Relaxed structures: Fm-3m CaSe(100) on R-3m KHoS2(10-14)

2 cells of CaSe(100) on 1 of KHoS2(10-14), with [011] along [1-210]; the film is strained by +2.9% and −4.5% in the plane and +0.3% along its normal. The learned potential PET-MAD placed the film on the substrate, for up to three pairs of terminations. DFT then relaxed up to 6 Å on each side of the interface, with the rest of the substrate held and the rest of the film rigid, and the same atoms of each slab alone.

The interface (14 Ca, 7 Ho, 7 K, 14 S and 14 Se atoms), relaxed in r2SCAN+rVV10:
56
Lattice="3.9996 0 0 0 8.6145 0 0 0 51.84" pbc="T T F"
K 0.006 6.004 6.668
S 2.002 8.479 6.664
S 2.002 3.525 7.017
Ho 0 1.606 7.051
S 0.001 1.724 9.698
Ho 1.999 3.644 9.768
K 2.002 7.886 9.77
S 0 5.494 9.947
S 2 3.63 12.547
K 0 1.187 12.731
Ho 0 5.494 12.731
S 2 7.358 12.915
S 0 5.487 15.471
K 2 3.044 15.655
Ho 2 7.351 15.655
S 0 0.601 15.839
S 2 7.344 18.395
Ho 0 0.593 18.579
K 0 4.901 18.579
S 2 2.458 18.763
S 3.997 0.592 21.309
Ho 1.998 2.451 21.526
K 1.995 6.747 21.481
S 3.997 4.299 21.692
K 3.998 0.011 24.326
S 1.996 2.472 24.329
Ho 3.996 4.389 24.432
S 1.996 6.198 24.543
Ca 1.994 2.12 27.319
Se 3.994 4.282 27.318
Ca 1.994 6.491 27.345
Se 3.994 0.012 27.426
Ca 3.992 0.003 30.328
Se 1.993 2.166 30.305
Ca 3.992 4.302 30.323
Se 1.993 6.446 30.312
Ca 1.992 2.152 33.274
Se 3.992 4.306 33.274
Ca 1.992 6.459 33.274
Se 3.992 8.613 33.274
Se 1.992 2.152 36.243
Ca 3.992 4.306 36.243
Se 1.992 6.459 36.243
Ca 3.992 8.613 36.243
Ca 1.992 2.152 39.212
Se 3.992 4.306 39.212
Ca 1.992 6.459 39.212
Se 3.992 8.613 39.212
Se 1.992 2.151 42.149
Se 1.992 6.458 42.149
Ca 3.994 4.305 42.193
Ca 3.994 8.612 42.193
Ca 1.995 2.15 45.048
Ca 1.995 6.458 45.048
Se 3.994 4.304 45.165
Se 3.994 8.612 45.165

The strained slab of Fm-3m CaSe(100) alone (14 Ca and 14 Se atoms), relaxed in r2SCAN+rVV10:
28
Lattice="3.9996 0 0 0 8.6145 0 0 0 32" pbc="T T F"
Se 3.992 0.002 7.08
Se 3.99 4.308 7.078
Ca 1.993 2.156 7.196
Ca 1.991 6.462 7.196
Ca 3.992 0 10.049
Se 1.991 2.155 10.094
Ca 3.991 4.307 10.051
Se 1.99 6.461 10.092
Se 3.992 0.002 13.031
Ca 1.992 2.156 13.031
Se 3.992 4.31 13.031
Ca 1.992 6.463 13.031
Ca 3.992 0.002 16.001
Se 1.992 2.156 16.001
Ca 3.992 4.31 16.001
Se 1.992 6.463 16.001
Se 3.992 0.002 18.97
Ca 1.992 2.156 18.97
Se 3.992 4.31 18.97
Ca 1.992 6.463 18.97
Se 1.992 2.155 21.907
Se 1.992 6.463 21.907
Ca 3.993 0.002 21.951
Ca 3.993 4.309 21.951
Ca 1.994 2.155 24.806
Ca 1.994 6.462 24.806
Se 3.994 0.001 24.922
Se 3.994 4.308 24.922
